Relaxed structures from a DFT study of Ge on N's site in AlN (P63mc)

They can include metastable forms and reference structures, such as a clean host or a free molecule. Learned potentials proposed many of the starting structures, and made any amorphous part.

A periodic cell (Al150GeN149, charge +1, net moment 2 μB), relaxed in HSE06:
300
Lattice="15.5237 0 0 -7.7618 13.4439 0 0 0 14.9044" pbc="T T T"
Al -0.004 1.79 -0.001
Al 9.316 1.79 -0.001
Al 12.418 1.794 -0.001
Al -1.556 4.479 0
Al 10.869 4.479 0
Al -4.656 9.858 -0.001
Al -1.556 9.858 -0.001
Al 3.103 12.553 0
Al 6.209 12.553 0
N 4.656 4.381 1.765
Al 4.656 6.238 1.796
N 3.058 7.199 1.807
N 6.254 7.199 1.807
N 0 1.795 1.897
N 3.1 1.772 1.885
N 6.212 1.772 1.885
N 9.312 1.795 1.897
N 12.418 1.795 1.895
N -1.551 4.481 1.898
N 1.563 4.485 1.897
N 7.75 4.485 1.897
N 10.863 4.481 1.898
N -3.106 7.17 1.894
N -0.003 7.17 1.897
N 9.315 7.169 1.896
N -4.657 9.856 1.896
N -1.554 9.856 1.896
N 1.547 9.865 1.89
N 4.656 9.856 1.897
N 7.765 9.864 1.89
N -6.209 12.542 1.889
N -3.106 12.538 1.894
N -0.003 12.542 1.889
N 3.104 12.551 1.898
N 6.208 12.551 1.898
Al 1.546 0.886 2.476
Al 4.656 0.883 2.475
Al 7.766 0.886 2.476
Al 10.867 0.901 2.482
Al 13.969 0.901 2.482
Al 0.002 3.586 2.484
Al 3.105 3.56 2.468
Al 6.208 3.56 2.468
Al 9.31 3.586 2.484
Al 12.418 3.585 2.482
Al -1.557 6.272 2.478
Al 1.552 6.278 2.477
Al 7.761 6.278 2.477
Al 10.869 6.272 2.478
Al -3.106 8.961 2.48
Al -0.003 8.965 2.479
Al 3.098 8.974 2.477
Al 6.214 8.973 2.477
Al 9.315 8.965 2.479
Al -4.659 11.648 2.479
Al -1.553 11.648 2.479
Al 1.55 11.658 2.477
Al 4.656 11.658 2.485
Al 7.762 11.658 2.477
Ge 4.654 6.242 4.218
N 1.53 0.871 4.373
N 4.656 0.874 4.383
N 7.783 0.87 4.373
N 10.868 0.908 4.379
N 13.968 0.908 4.379
N 3.055 3.477 4.373
N 6.259 3.475 4.372
N 0.005 3.594 4.384
N 9.308 3.593 4.384
N 12.418 3.588 4.38
N -1.568 6.271 4.376
N 1.516 6.295 4.387
N 7.796 6.294 4.387
N 10.88 6.271 4.376
N -3.106 8.96 4.38
N -0.007 8.97 4.386
N 9.319 8.97 4.386
N 3.048 9.077 4.379
N 6.263 9.074 4.379
N -4.659 11.647 4.38
N -1.552 11.647 4.38
N 1.542 11.688 4.374
N 4.656 11.67 4.384
N 7.77 11.687 4.374
Al 3.072 1.714 4.972
Al 6.241 1.713 4.972
Al -0.003 1.796 4.963
Al 9.316 1.795 4.963
Al 12.418 1.799 4.966
Al 4.658 4.121 5.049
Al -1.554 4.48 4.965
Al 1.564 4.479 4.974
Al 7.749 4.478 4.974
Al 10.867 4.48 4.965
Al -3.106 7.171 4.968
Al -0.051 7.177 4.972
Al 9.364 7.177 4.972
Al -4.649 9.861 4.969
Al -1.563 9.861 4.969
Al 1.505 9.933 4.975
Al 4.656 9.885 4.976
Al 7.807 9.932 4.974
Al -6.207 12.546 4.97
Al -3.106 12.529 4.968
Al -0.004 12.546 4.97
Al 3.103 12.564 4.965
Al 6.21 12.564 4.965
Al 2.849 7.397 5.103
Al 6.465 7.395 5.103
N 0.001 1.794 6.862
N 3.101 1.779 6.871
N 6.211 1.779 6.871
N 9.311 1.794 6.862
N 12.418 1.796 6.864
N 4.656 4.436 6.907
N -1.553 4.484 6.863
N 1.559 4.485 6.875
N 7.754 4.485 6.875
N 10.866 4.484 6.863
N -3.106 7.171 6.865
N -0.006 7.172 6.87
N 3.067 7.204 6.937
N 6.244 7.203 6.936
N 9.318 7.172 6.869
N -4.656 9.858 6.866
N -1.556 9.858 6.866
N 1.545 9.87 6.874
N 4.656 9.864 6.88
N 7.767 9.87 6.874
N -6.207 12.546 6.867
N -3.106 12.54 6.865
N -0.004 12.546 6.867
N 3.101 12.553 6.864
N 6.211 12.553 6.864
Al -0.005 3.583 7.448
Al 9.318 3.583 7.448
Al 4.656 6.272 7.429
Al 1.544 0.89 7.457
Al 4.656 0.884 7.456
Al 7.768 0.89 7.458
Al 10.866 0.902 7.45
Al 13.97 0.902 7.45
Al 3.086 3.564 7.486
Al 6.227 3.564 7.486
Al 12.418 3.586 7.451
Al -1.56 6.272 7.456
Al 1.526 6.266 7.492
Al 7.786 6.266 7.492
Al 10.872 6.272 7.456
Al -3.106 8.962 7.455
Al -0.007 8.967 7.458
Al 3.099 9.004 7.505
Al 6.213 9.004 7.504
Al 9.319 8.967 7.458
Al -4.657 11.649 7.455
Al -1.554 11.649 7.455
Al 1.549 11.665 7.46
Al 4.656 11.668 7.452
Al 7.763 11.664 7.46
N 4.656 0.89 9.349
N 10.866 0.899 9.347
N 13.97 0.899 9.347
N -0.005 3.584 9.344
N 9.317 3.584 9.344
N 12.418 3.586 9.347
N -1.555 6.273 9.35
N 4.656 6.272 9.343
N 10.867 6.273 9.35
N 4.656 11.66 9.348
N 1.547 0.894 9.35
N 7.765 0.894 9.35
N 3.1 3.58 9.373
N 6.212 3.58 9.374
N 1.546 6.273 9.377
N 7.766 6.273 9.377
N -3.106 8.961 9.35
N -0.002 8.964 9.352
N 3.103 8.973 9.386
N 6.209 8.973 9.386
N 9.315 8.964 9.352
N -4.659 11.65 9.35
N -1.553 11.65 9.35
N 1.552 11.656 9.353
N 7.76 11.655 9.353
Al -0.004 1.792 9.936
Al 3.102 1.778 9.937
Al 6.21 1.778 9.937
Al 9.316 1.792 9.936
Al 12.418 1.795 9.935
Al -1.556 4.48 9.936
Al 1.539 4.474 9.941
Al 4.656 4.482 9.943
Al 7.773 4.474 9.941
Al 10.868 4.48 9.936
Al -3.106 7.17 9.938
Al -0.012 7.175 9.942
Al 3.107 7.169 9.945
Al 6.205 7.169 9.945
Al 9.324 7.175 9.942
Al -4.655 9.859 9.938
Al -1.556 9.859 9.938
Al 1.54 9.868 9.945
Al 7.772 9.868 9.945
Al -6.209 12.547 9.938
Al -3.106 12.542 9.937
Al -0.002 12.547 9.938
Al 3.104 12.554 9.938
Al 6.209 12.554 9.938
Al 4.656 9.879 9.952
N -0.002 1.792 11.832
N 3.103 1.778 11.826
N 6.209 1.778 11.826
N 9.314 1.792 11.832
N 12.418 1.793 11.832
N -1.555 4.481 11.833
N 1.541 4.475 11.828
N 7.772 4.475 11.828
N 10.867 4.481 11.833
N -3.106 7.17 11.834
N -0.01 7.174 11.832
N 9.322 7.174 11.832
N -4.656 9.858 11.834
N -1.555 9.858 11.834
N 1.542 9.864 11.835
N 4.656 9.872 11.836
N 7.77 9.864 11.835
N -6.209 12.545 11.832
N -3.106 12.542 11.832
N -0.002 12.545 11.832
N 3.103 12.55 11.834
N 6.209 12.55 11.834
N 4.656 4.484 11.859
N 3.11 7.166 11.861
N 6.202 7.166 11.861
Al 1.547 0.891 12.417
Al 4.656 0.887 12.415
Al 7.765 0.891 12.417
Al 10.867 0.898 12.42
Al 13.969 0.898 12.42
Al -0.009 3.58 12.422
Al 3.084 3.567 12.391
Al 6.228 3.567 12.391
Al 9.321 3.58 12.422
Al 12.418 3.584 12.42
Al -1.558 6.272 12.42
Al 1.532 6.265 12.398
Al 4.656 6.271 12.445
Al 7.78 6.265 12.398
Al 10.87 6.272 12.42
Al -3.106 8.962 12.42
Al -0.007 8.964 12.421
Al 3.1 8.983 12.4
Al 6.212 8.983 12.4
Al 9.319 8.964 12.421
Al -4.658 11.649 12.419
Al -1.554 11.649 12.419
Al 1.55 11.657 12.42
Al 4.656 11.663 12.425
Al 7.762 11.657 12.42
N 1.543 0.888 14.312
N 4.656 0.89 14.311
N 7.769 0.888 14.312
N 10.867 0.898 14.317
N 13.969 0.898 14.317
N -0.006 3.582 14.319
N 3.073 3.556 14.277
N 6.24 3.556 14.277
N 9.318 3.582 14.319
N 12.418 3.584 14.317
N -1.559 6.271 14.317
N 1.523 6.262 14.289
N 7.789 6.262 14.289
N 10.871 6.271 14.317
N -3.106 8.961 14.317
N -0.002 8.961 14.318
N 3.099 8.992 14.291
N 6.213 8.992 14.291
N 9.314 8.961 14.318
N -4.658 11.648 14.315
N -1.553 11.648 14.315
N 1.552 11.657 14.315
N 4.656 11.658 14.321
N 7.76 11.657 14.315
N 4.656 6.266 14.428
Al 4.656 4.367 14.795
Al 3.024 7.216 14.817
Al 6.289 7.216 14.817
Al 3.095 1.77 14.894
Al 6.217 1.77 14.894
Al 1.545 4.474 14.895
Al 7.768 4.474 14.895
Al -3.106 7.17 14.902
Al -0.017 7.17 14.902
Al 9.329 7.169 14.902
Al 1.542 9.873 14.899
Al 4.656 9.87 14.898
Al 7.771 9.873 14.899
Al -6.21 12.544 14.899
Al -3.106 12.541 14.901
Al -0.002 12.544 14.899

A periodic cell (Al150GeN149, charge +1, net moment 2 μB), relaxed in HSE06:
300
Lattice="15.5237 0 0 -7.7618 13.4439 0 0 0 14.9044" pbc="T T T"
Al -0.004 1.791 0.002
Al 9.317 1.791 0.002
Al 12.418 1.792 0
Al -1.556 4.479 0.002
Al 10.869 4.479 0.002
Al -3.105 7.171 -0.001
Al -4.656 9.86 0
Al -1.555 9.86 0
Al -6.209 12.547 -0.001
Al -3.105 12.545 0
Al -0.002 12.547 -0.001
Al 3.104 12.551 0.002
Al 6.209 12.551 0.002
N 4.656 4.396 1.751
N 3.031 7.212 1.751
N 6.282 7.212 1.751
N -0.001 1.794 1.9
N 3.1 1.785 1.895
N 6.213 1.785 1.895
N 9.314 1.794 1.9
N 12.418 1.793 1.897
N -1.552 4.48 1.9
N 1.562 4.487 1.896
N 7.751 4.487 1.896
N 10.865 4.48 1.9
Al 4.657 6.273 1.869
N -3.105 7.172 1.896
N -0.009 7.17 1.895
N 9.322 7.17 1.895
N 4.656 9.847 1.896
N -4.656 9.86 1.899
N -1.555 9.86 1.899
N 1.547 9.866 1.895
N 7.766 9.866 1.895
N -6.209 12.547 1.896
N -3.105 12.546 1.899
N -0.002 12.547 1.896
N 3.106 12.547 1.9
N 6.207 12.547 1.9
Al 1.547 0.893 2.477
Al 4.656 0.893 2.476
Al 7.766 0.893 2.477
Al 10.868 0.897 2.483
Al 13.969 0.897 2.483
Al 0.004 3.588 2.483
Al 3.117 3.583 2.46
Al 6.196 3.583 2.46
Al 9.309 3.588 2.483
Al 12.418 3.583 2.483
Al -1.558 6.272 2.477
Al 1.556 6.286 2.46
Al 7.757 6.286 2.46
Al 10.871 6.272 2.477
Al -3.105 8.962 2.481
Al -0.003 8.964 2.476
Al 3.096 8.953 2.46
Al 6.217 8.953 2.46
Al 9.316 8.964 2.476
Al 4.656 11.646 2.483
Al -4.658 11.651 2.481
Al -1.553 11.651 2.481
Al 1.551 11.657 2.477
Al 7.762 11.657 2.477
Ge 4.656 6.274 4.158
N 1.536 0.883 4.376
N 4.656 0.889 4.385
N 7.777 0.883 4.376
N 10.869 0.898 4.381
N 13.967 0.898 4.381
N 3.087 3.535 4.382
N 6.226 3.535 4.382
N 0.005 3.588 4.385
N 9.308 3.588 4.385
N 12.418 3.581 4.381
N -1.572 6.267 4.376
N 1.5 6.284 4.382
N 7.813 6.284 4.382
N 10.885 6.267 4.376
N -3.105 8.962 4.381
N -0.007 8.966 4.385
N 3.07 9.002 4.382
N 6.243 9.002 4.382
N 9.319 8.966 4.385
N 4.656 11.645 4.385
N -4.658 11.652 4.381
N -1.552 11.652 4.381
N 1.548 11.671 4.376
N 7.765 11.671 4.376
Al 3.078 1.738 4.969
Al 6.235 1.738 4.969
Al -0.007 1.792 4.965
Al 9.319 1.792 4.965
Al 12.418 1.793 4.967
Al -1.556 4.476 4.965
Al 1.552 4.482 4.98
Al 7.761 4.482 4.98
Al 10.869 4.476 4.965
Al -3.105 7.172 4.968
Al -0.061 7.175 4.969
Al 9.373 7.175 4.969
Al -4.65 9.864 4.968
Al -1.561 9.864 4.968
Al 1.518 9.908 4.969
Al 4.656 9.858 4.98
Al 7.795 9.909 4.969
Al -6.209 12.547 4.968
Al -3.105 12.538 4.968
Al -0.002 12.547 4.968
Al 3.107 12.553 4.965
Al 6.206 12.553 4.965
Al 4.656 4.148 5.151
Al 2.816 7.337 5.151
Al 6.497 7.337 5.151
N -0.001 1.791 6.863
N 3.1 1.787 6.869
N 6.213 1.787 6.869
N 9.314 1.791 6.863
N 12.418 1.793 6.865
N -1.554 4.482 6.863
N 1.556 4.484 6.882
N 7.757 4.484 6.882
N 10.867 4.482 6.863
N -3.105 7.172 6.864
N -0.008 7.17 6.869
N 9.321 7.17 6.869
N -4.656 9.86 6.865
N -1.555 9.86 6.865
N 1.548 9.865 6.869
N 4.656 9.854 6.882
N 7.764 9.865 6.869
N -6.208 12.546 6.864
N -3.105 12.546 6.865
N -0.003 12.546 6.864
N 3.103 12.548 6.863
N 6.21 12.548 6.863
N 4.656 4.423 6.971
N 3.053 7.199 6.972
N 6.259 7.199 6.972
Al 4.656 6.274 7.431
Al 1.544 0.889 7.457
Al 4.656 0.889 7.457
Al 7.769 0.889 7.457
Al 10.868 0.897 7.452
Al 13.969 0.897 7.452
Al -0.01 3.58 7.452
Al 3.073 3.559 7.514
Al 6.24 3.559 7.514
Al 9.323 3.58 7.452
Al 12.418 3.583 7.452
Al -1.563 6.271 7.457
Al 1.513 6.26 7.514
Al 7.799 6.26 7.514
Al 10.876 6.271 7.457
Al -3.105 8.964 7.454
Al -0.007 8.966 7.457
Al 3.096 9.003 7.514
Al 6.216 9.003 7.514
Al 9.32 8.966 7.457
Al -4.657 11.651 7.454
Al -1.554 11.651 7.454
Al 1.549 11.661 7.457
Al 4.656 11.662 7.453
Al 7.763 11.661 7.457
N 1.548 0.894 9.35
N 4.656 0.893 9.35
N 7.764 0.894 9.35
N 10.867 0.897 9.348
N 13.97 0.897 9.348
N -0.008 3.581 9.347
N 9.321 3.581 9.347
N 12.418 3.584 9.348
N 4.656 6.274 9.347
N -0.003 8.964 9.35
N 9.316 8.964 9.35
N 4.656 11.659 9.347
N 3.093 3.576 9.39
N 6.22 3.576 9.39
N -1.557 6.272 9.35
N 1.539 6.269 9.39
N 7.774 6.269 9.39
N 10.87 6.272 9.35
N -3.105 8.962 9.35
N 3.102 8.976 9.39
N 6.211 8.976 9.39
N -4.658 11.652 9.35
N -1.553 11.652 9.35
N 1.551 11.655 9.35
N 7.762 11.655 9.35
Al -0.004 1.79 9.939
Al 3.102 1.775 9.947
Al 6.211 1.775 9.947
Al 9.317 1.79 9.939
Al 12.418 1.793 9.937
Al -1.557 4.48 9.939
Al 4.656 4.483 9.944
Al 10.87 4.48 9.939
Al -3.105 7.171 9.94
Al -0.017 7.177 9.947
Al 3.105 7.169 9.944
Al 6.208 7.169 9.944
Al 9.33 7.177 9.947
Al -4.654 9.861 9.939
Al -1.556 9.861 9.939
Al 1.538 9.87 9.947
Al 7.775 9.87 9.947
Al -6.209 12.547 9.94
Al -3.105 12.544 9.939
Al -0.002 12.547 9.94
Al 3.104 12.552 9.939
Al 6.209 12.552 9.939
Al 1.534 4.471 9.953
Al 7.779 4.471 9.953
Al 4.656 9.88 9.953
N -0.002 1.791 11.835
N 3.104 1.777 11.833
N 6.209 1.777 11.833
N 9.315 1.791 11.835
N 12.418 1.793 11.834
N -1.555 4.481 11.835
N 1.537 4.473 11.832
N 7.776 4.473 11.832
N 10.868 4.481 11.835
N -3.105 7.171 11.835
N -0.015 7.177 11.833
N 9.327 7.177 11.833
N -4.655 9.86 11.835
N -1.556 9.86 11.835
N 1.538 9.867 11.833
N 4.656 9.875 11.832
N 7.775 9.867 11.833
N -6.209 12.547 11.835
N -3.105 12.544 11.835
N -0.002 12.547 11.835
N 3.103 12.55 11.835
N 6.21 12.55 11.835
N 4.656 4.482 11.852
N 3.105 7.17 11.852
N 6.208 7.17 11.852
Al 1.548 0.892 12.423
Al 4.656 0.888 12.424
Al 7.765 0.892 12.424
Al 10.867 0.897 12.423
Al 13.969 0.897 12.423
Al -0.01 3.579 12.427
Al 3.086 3.57 12.393
Al 6.226 3.57 12.393
Al 9.323 3.579 12.427
Al 12.418 3.584 12.423
Al -1.559 6.273 12.424
Al 1.53 6.266 12.393
Al 4.656 6.274 12.43
Al 7.783 6.266 12.393
Al 10.872 6.273 12.424
Al -3.105 8.963 12.422
Al -0.007 8.966 12.424
Al 3.1 8.985 12.393
Al 6.213 8.985 12.393
Al 9.32 8.966 12.424
Al -4.657 11.651 12.422
Al -1.554 11.651 12.422
Al 1.55 11.657 12.424
Al 4.656 11.663 12.427
Al 7.763 11.657 12.424
N 1.546 0.892 14.319
N 4.656 0.895 14.32
N 7.767 0.892 14.319
N 10.867 0.897 14.32
N 13.969 0.897 14.32
N -0.007 3.581 14.322
N 3.075 3.562 14.277
N 6.238 3.562 14.277
N 9.32 3.581 14.322
N 12.418 3.584 14.32
N -1.56 6.271 14.319
N 1.517 6.26 14.277
N 7.795 6.26 14.277
N 10.873 6.271 14.319
N -3.105 8.963 14.319
N -0.002 8.963 14.32
N 3.099 8.999 14.277
N 6.214 8.999 14.277
N 9.315 8.963 14.32
N -4.657 11.651 14.319
N -1.553 11.651 14.319
N 1.551 11.659 14.319
N 4.656 11.659 14.322
N 7.762 11.659 14.319
N 4.656 6.274 14.378
Al 4.656 4.396 14.791
Al 3.03 7.213 14.791
Al 6.283 7.213 14.791
Al 3.097 1.781 14.899
Al 6.216 1.781 14.899
Al 1.546 4.478 14.891
Al 7.767 4.478 14.891
Al -0.014 7.169 14.9
Al 9.327 7.169 14.9
Al 1.546 9.871 14.9
Al 4.656 9.866 14.891
Al 7.767 9.871 14.9

A periodic cell (Al150GeN149, net moment 1 μB), relaxed in HSE06:
300
Lattice="15.5237 0 0 -7.7618 13.4439 0 0 0 14.9044" pbc="T T T"
Al -0.002 1.792 0.003
Al 9.315 1.793 0.003
Al 12.418 1.793 0.002
Al -1.554 4.48 0.004
Al 10.867 4.481 0.003
Al -3.103 7.171 0.001
Al -0.002 7.167 -0.001
Al -4.655 9.859 0
Al -1.551 9.858 0.003
Al 1.554 9.862 -0.001
Al -3.104 12.546 0
Al 0.001 12.546 0.001
Al 3.105 12.55 0.004
Al 6.21 12.55 0.003
N 4.657 4.387 1.744
N 6.291 7.218 1.744
N 3.071 7.19 1.793
N -0.002 1.794 1.9
N 3.1 1.777 1.886
N 6.213 1.781 1.892
N 9.312 1.796 1.9
N 12.417 1.794 1.899
N -1.553 4.48 1.901
N 1.561 4.485 1.897
N 7.747 4.49 1.896
N 10.862 4.481 1.9
N -3.101 7.171 1.896
N 0.002 7.168 1.897
N 9.325 7.173 1.892
N 4.658 9.85 1.897
N -4.651 9.86 1.897
N -1.55 9.857 1.899
N 1.555 9.858 1.897
N 7.773 9.871 1.886
N -6.206 12.546 1.891
N -3.103 12.542 1.897
N 0.001 12.544 1.896
N 3.106 12.549 1.901
N 6.208 12.549 1.9
Al 4.702 6.248 2.011
Al 1.549 0.891 2.478
Al 4.656 0.892 2.477
Al 7.763 0.892 2.479
Al 10.865 0.899 2.485
Al 13.968 0.898 2.485
Al 0.005 3.588 2.487
Al 3.115 3.575 2.469
Al 6.19 3.581 2.472
Al 9.302 3.592 2.486
Al 12.416 3.585 2.485
Al -1.551 6.273 2.48
Al 1.569 6.28 2.482
Al 7.755 6.292 2.472
Al 10.871 6.275 2.479
Al 3.108 8.945 2.482
Al -3.102 8.962 2.482
Al 0.003 8.961 2.482
Al 6.223 8.959 2.469
Al 9.317 8.966 2.477
Al -1.55 11.649 2.482
Al 4.657 11.646 2.487
Al -4.657 11.651 2.481
Al 1.554 11.651 2.48
Al 7.765 11.657 2.478
Ge 4.673 6.263 4.28
N 1.525 0.867 4.375
N 4.654 0.876 4.385
N 7.773 0.88 4.377
N 10.863 0.904 4.382
N 13.962 0.902 4.382
N 3.032 3.461 4.374
N 6.216 3.516 4.385
N -0.006 3.588 4.387
N 9.297 3.595 4.386
N 12.411 3.585 4.382
N -1.576 6.27 4.378
N 1.483 6.288 4.393
N 7.823 6.303 4.385
N 10.886 6.272 4.377
N -3.102 8.963 4.382
N -0.01 8.968 4.388
N 3.057 9.018 4.392
N 9.329 8.976 4.385
N 6.28 9.088 4.374
N -1.551 11.649 4.382
N -4.656 11.651 4.382
N 1.544 11.675 4.378
N 4.652 11.656 4.387
N 7.773 11.69 4.375
Al 3.066 1.713 4.973
Al 6.227 1.74 4.971
Al -0.007 1.792 4.964
Al 9.31 1.799 4.964
Al 12.414 1.796 4.967
Al -1.56 4.479 4.966
Al 1.556 4.479 4.973
Al 7.734 4.497 4.971
Al 10.859 4.482 4.964
Al -3.106 7.172 4.969
Al -0.058 7.175 4.974
Al 9.368 7.181 4.971
Al -4.645 9.864 4.969
Al -1.559 9.862 4.971
Al 1.519 9.908 4.974
Al 4.66 9.858 4.973
Al 7.811 9.932 4.973
Al -6.207 12.546 4.971
Al -3.103 12.534 4.969
Al -0.003 12.548 4.969
Al 3.103 12.556 4.966
Al 6.207 12.555 4.964
Al 4.591 4.164 5.087
Al 6.45 7.387 5.086
Al 2.852 7.318 5.151
N -0.003 1.79 6.865
N 3.095 1.773 6.875
N 6.212 1.777 6.871
N 9.31 1.794 6.864
N 12.415 1.795 6.866
N -1.559 4.483 6.866
N 1.55 4.482 6.88
N 7.752 4.487 6.875
N 10.864 4.484 6.864
N -3.106 7.173 6.867
N -0.018 7.172 6.875
N 9.329 7.176 6.871
N -4.652 9.862 6.867
N -1.555 9.86 6.869
N 1.542 9.874 6.875
N 4.655 9.861 6.88
N 7.774 9.877 6.875
N -6.207 12.546 6.869
N -3.105 12.542 6.867
N -0.004 12.547 6.867
N 3.1 12.553 6.866
N 6.21 12.552 6.865
N 4.647 4.406 6.951
N 3.031 7.213 6.992
N 6.269 7.217 6.95
Al -0.01 3.581 7.45
Al 9.313 3.586 7.446
Al 4.654 6.275 7.372
Al 4.655 11.662 7.45
Al 1.542 0.888 7.46
Al 4.655 0.887 7.457
Al 7.766 0.891 7.457
Al 10.864 0.901 7.452
Al 13.967 0.899 7.451
Al 3.075 3.556 7.5
Al 6.225 3.561 7.488
Al 12.414 3.585 7.452
Al -1.565 6.272 7.459
Al 1.509 6.262 7.509
Al 7.79 6.272 7.488
Al 10.873 6.273 7.456
Al -3.104 8.964 7.456
Al -0.006 8.966 7.46
Al 3.093 9.006 7.509
Al 6.219 9.003 7.5
Al 9.321 8.969 7.457
Al -4.656 11.651 7.456
Al -1.553 11.651 7.456
Al 1.548 11.664 7.46
Al 7.764 11.665 7.46
N 10.865 0.899 9.349
N 13.968 0.899 9.349
N -0.011 3.581 9.347
N 9.32 3.582 9.343
N 12.416 3.585 9.349
N 4.658 6.273 9.317
N 4.656 11.663 9.347
N 1.545 0.893 9.354
N 4.656 0.891 9.351
N 7.765 0.893 9.351
N 3.088 3.574 9.382
N 6.22 3.574 9.374
N -1.558 6.272 9.354
N 1.532 6.266 9.389
N 7.776 6.27 9.374
N 10.871 6.273 9.351
N -3.104 8.962 9.353
N -0.003 8.964 9.355
N 3.102 8.984 9.389
N 6.211 8.983 9.382
N 9.318 8.966 9.351
N -4.658 11.652 9.353
N -1.552 11.651 9.353
N 1.551 11.657 9.354
N 7.761 11.659 9.354
Al -0.006 1.791 9.939
Al 3.101 1.777 9.943
Al 6.211 1.78 9.94
Al 9.315 1.793 9.937
Al 12.417 1.794 9.937
Al -1.558 4.48 9.939
Al 1.534 4.471 9.949
Al 4.656 4.486 9.918
Al 7.774 4.474 9.938
Al 10.867 4.48 9.937
Al -3.106 7.171 9.942
Al -0.014 7.175 9.949
Al 3.108 7.168 9.918
Al 6.205 7.169 9.918
Al 9.326 7.176 9.939
Al -4.654 9.86 9.94
Al -1.555 9.86 9.941
Al 1.541 9.869 9.95
Al 4.657 9.88 9.949
Al 7.773 9.87 9.943
Al -6.209 12.548 9.941
Al -3.105 12.544 9.94
Al -0.001 12.548 9.942
Al 3.103 12.553 9.939
Al 6.208 12.554 9.939
N -0.003 1.792 11.836
N 3.104 1.777 11.83
N 6.21 1.778 11.828
N 9.315 1.792 11.834
N 12.418 1.793 11.835
N -1.555 4.481 11.837
N 1.538 4.474 11.831
N 4.657 4.48 11.829
N 7.774 4.474 11.821
N 10.867 4.481 11.834
N -3.104 7.171 11.837
N -0.011 7.176 11.838
N 3.106 7.169 11.83
N 6.211 7.171 11.829
N 9.328 7.177 11.828
N -4.653 9.86 11.835
N -1.554 9.86 11.837
N 1.542 9.865 11.838
N 4.656 9.875 11.831
N 7.775 9.868 11.83
N -6.208 12.547 11.835
N -3.104 12.543 11.835
N 0 12.546 11.837
N 3.104 12.551 11.837
N 6.209 12.551 11.836
Al 1.549 0.893 12.422
Al 4.658 0.89 12.42
Al 7.764 0.893 12.422
Al 10.866 0.898 12.424
Al 13.969 0.898 12.424
Al -0.007 3.582 12.427
Al 3.091 3.573 12.387
Al 6.223 3.574 12.385
Al 9.319 3.583 12.424
Al 12.417 3.585 12.424
Al -1.556 6.273 12.426
Al 1.542 6.269 12.396
Al 4.658 6.273 12.407
Al 7.778 6.268 12.385
Al 10.87 6.273 12.422
Al -3.104 8.963 12.423
Al -0.004 8.965 12.427
Al 3.103 8.974 12.396
Al 6.213 8.98 12.387
Al 9.32 8.965 12.42
Al -4.656 11.651 12.422
Al -1.552 11.65 12.423
Al 1.552 11.655 12.426
Al 4.657 11.66 12.427
Al 7.763 11.656 12.422
N 1.546 0.892 14.316
N 4.658 0.893 14.315
N 7.767 0.891 14.318
N 10.867 0.897 14.321
N 13.969 0.898 14.321
N -0.005 3.583 14.323
N 3.079 3.564 14.271
N 6.236 3.564 14.269
N 9.318 3.583 14.32
N 12.418 3.585 14.321
N -1.554 6.272 14.321
N 1.535 6.264 14.285
N 4.664 6.27 14.332
N 7.794 6.261 14.269
N 10.874 6.272 14.318
N -3.102 8.963 14.319
N 0.001 8.962 14.322
N 3.104 8.983 14.285
N 6.215 8.996 14.271
N 9.318 8.963 14.315
N -1.551 11.649 14.319
N -4.656 11.65 14.317
N 1.554 11.654 14.321
N 4.657 11.657 14.323
N 7.762 11.659 14.316
Al 4.658 4.413 14.794
Al 3.066 7.192 14.823
Al 6.269 7.204 14.794
Al 3.1 1.784 14.896
Al 6.214 1.786 14.898
Al 1.553 4.479 14.895
Al 7.761 4.482 14.891
Al 9.322 7.169 14.898
Al 4.659 9.86 14.895
Al 7.767 9.867 14.896
Al -6.208 12.547 14.902
